Relaxed structures: CaB2GeO6

In CaB2GeO6, every Ca atom was replaced by Zn or Pb. Each began in the structure of CaB2GeO6, and the atoms and the lattice relaxed within its symmetry.

CaB2GeO6 (R-3), relaxed in optB88-vdW (VASP):
{"group": "R-3", "cell": {"a": 4.753, "c": 15.632}, "sites": [["B", "6c", 0, 0, 0.2347], ["Ca", "3a", 0, 0, 0], ["Ge", "3b", 0, 0, 0.5], ["O", "18f", 0.0234, 0.624, 0.9055]]}

CaB2GeO6 (R-3), relaxed in TM (VASP):
{"group": "R-3", "cell": {"a": 4.727, "c": 15.635}, "sites": [["B", "6c", 0, 0, 0.2333], ["Ca", "3a", 0, 0, 0], ["Ge", "3b", 0, 0, 0.5], ["O", "18f", 0.021, 0.3994, 0.9045]]}

CaB2GeO6 (R-3), relaxed in B3LYP (our DFT code):
{"group": "R-3", "cell": {"a": 4.735, "c": 15.835}, "sites": [["B", "6c", 0, 0, 0.2334], ["Ca", "3a", 0, 0, 0], ["Ge", "3b", 0, 0, 0.5], ["O", "18f", 0.022, 0.6182, 0.904]]}

CaB2GeO6 (R-3), relaxed in vdW-DF2 (SIESTA):
{"group": "R-3", "cell": {"a": 4.832, "c": 16.049}, "sites": [["B", "6c", 0, 0, 0.2345], ["Ca", "3a", 0, 0, 0], ["Ge", "3b", 0, 0, 0.5], ["O", "18f", 0.0246, 0.3995, 0.9055]]}

ZnB2GeO6 (R-3), relaxed in HSE06 (our DFT code):
{"group": "R-3", "cell": {"a": 4.583, "c": 14.466}, "sites": [["B", "6c", 0, 0, 0.2415], ["Ge", "3b", 0, 0, 0.5], ["O", "18f", 0.0221, 0.3806, 0.9101], ["Zn", "3a", 0, 0, 0]]}

ZnB2GeO6 (R-3), relaxed in TM (VASP):
{"group": "R-3", "cell": {"a": 4.611, "c": 14.368}, "sites": [["B", "6c", 0, 0, 0.2422], ["Ge", "3b", 0, 0, 0.5], ["O", "18f", 0.0224, 0.6438, 0.911], ["Zn", "3a", 0, 0, 0]]}

ZnB2GeO6 (R-3), relaxed in r2SCAN+rVV10 (our DFT code):
{"group": "R-3", "cell": {"a": 4.579, "c": 14.313}, "sites": [["B", "6c", 0, 0, 0.2425], ["Ge", "3b", 0, 0, 0.5], ["O", "18f", 0.0219, 0.6432, 0.9109], ["Zn", "3a", 0, 0, 0]]}

ZnB2GeO6 (R-3), relaxed in B3LYP (our DFT code):
{"group": "R-3", "cell": {"a": 4.616, "c": 14.629}, "sites": [["B", "6c", 0, 0, 0.2416], ["Ge", "3b", 0, 0, 0.5], ["O", "18f", 0.0234, 0.3825, 0.91], ["Zn", "3a", 0, 0, 0]]}

PbB2GeO6 (R-3), relaxed in HSE06 (our DFT code):
{"group": "R-3", "cell": {"a": 4.79, "c": 16.71}, "sites": [["B", "6c", 0, 0, 0.2279], ["Ge", "3b", 0, 0, 0.5], ["O", "18f", 0.0204, 0.602, 0.8993], ["Pb", "3a", 0, 0, 0]]}

PbB2GeO6 (R-3), relaxed in optB88-vdW (VASP):
{"group": "R-3", "cell": {"a": 4.848, "c": 16.552}, "sites": [["B", "6c", 0, 0, 0.2297], ["Ge", "3b", 0, 0, 0.5], ["O", "18f", 0.0227, 0.606, 0.901], ["Pb", "3a", 0, 0, 0]]}

PbB2GeO6 (R-3), relaxed in TM (VASP):
{"group": "R-3", "cell": {"a": 4.82, "c": 16.51}, "sites": [["B", "6c", 0, 0, 0.2286], ["Ge", "3b", 0, 0, 0.5], ["O", "18f", 0.0205, 0.4169, 0.9003], ["Pb", "3a", 0, 0, 0]]}

PbB2GeO6 (R-3), relaxed in r2SCAN+rVV10 (our DFT code):
{"group": "R-3", "cell": {"a": 4.795, "c": 16.455}, "sites": [["B", "6c", 0, 0, 0.2288], ["Ge", "3b", 0, 0, 0.5], ["O", "18f", 0.02, 0.6015, 0.9001], ["Pb", "3a", 0, 0, 0]]}

PbB2GeO6 (R-3), relaxed in B3LYP (our DFT code):
{"group": "R-3", "cell": {"a": 4.824, "c": 16.906}, "sites": [["B", "6c", 0, 0, 0.228], ["Ge", "3b", 0, 0, 0.5], ["O", "18f", 0.0216, 0.4201, 0.8991], ["Pb", "3a", 0, 0, 0]]}

PbB2GeO6 (R-3), relaxed in vdW-DF2 (SIESTA):
{"group": "R-3", "cell": {"a": 4.937, "c": 17.162}, "sites": [["B", "6c", 0, 0, 0.2285], ["Ge", "3b", 0, 0, 0.5], ["O", "18f", 0.0239, 0.6064, 0.9003], ["Pb", "3a", 0, 0, 0]]}

PbB2GeO6 (R-3), held on the lattice of CaB2GeO6, relaxed in HSE06 (our DFT code):
{"group": "R-3", "cell": {"a": 4.703, "c": 15.709}, "sites": [["B", "6c", 0, 0, 0.2309], ["Ge", "3b", 0, 0, 0.5], ["O", "18f", 0.0182, 0.4179, 0.9022], ["Pb", "3a", 0, 0, 0]]}

PbB2GeO6 (R-3), held on the lattice of CaB2GeO6, relaxed in PBEsol (our DFT code):
{"group": "R-3", "cell": {"a": 4.712, "c": 15.607}, "sites": [["B", "6c", 0, 0, 0.2311], ["Ge", "3b", 0, 0, 0.5], ["O", "18f", 0.0182, 0.603, 0.9028], ["Pb", "3a", 0, 0, 0]]}

PbB2GeO6 (R-3), held on the lattice of CaB2GeO6, relaxed in r2SCAN (our DFT code):
{"group": "R-3", "cell": {"a": 4.708, "c": 15.635}, "sites": [["B", "6c", 0, 0, 0.2313], ["Ge", "3b", 0, 0, 0.5], ["O", "18f", 0.0178, 0.5996, 0.9026], ["Pb", "3a", 0, 0, 0]]}

PbB2GeO6 (R-3), held on the lattice of CaB2GeO6, relaxed in TM (VASP):
{"group": "R-3", "cell": {"a": 4.727, "c": 15.635}, "sites": [["B", "6c", 0, 0, 0.2312], ["Ge", "3b", 0, 0, 0.5], ["O", "18f", 0.0178, 0.6011, 0.903], ["Pb", "3a", 0, 0, 0]]}

PbB2GeO6 (R-3), held on the lattice of CaB2GeO6, relaxed in r2SCAN+rVV10 (our DFT code):
{"group": "R-3", "cell": {"a": 4.701, "c": 15.533}, "sites": [["B", "6c", 0, 0, 0.2316], ["Ge", "3b", 0, 0, 0.5], ["O", "18f", 0.0175, 0.5993, 0.903], ["Pb", "3a", 0, 0, 0]]}

PbB2GeO6 (R-3), held on the lattice of CaB2GeO6, relaxed in B3LYP (our DFT code):
{"group": "R-3", "cell": {"a": 4.735, "c": 15.836}, "sites": [["B", "6c", 0, 0, 0.231], ["Ge", "3b", 0, 0, 0.5], ["O", "18f", 0.0193, 0.5997, 0.9021], ["Pb", "3a", 0, 0, 0]]}
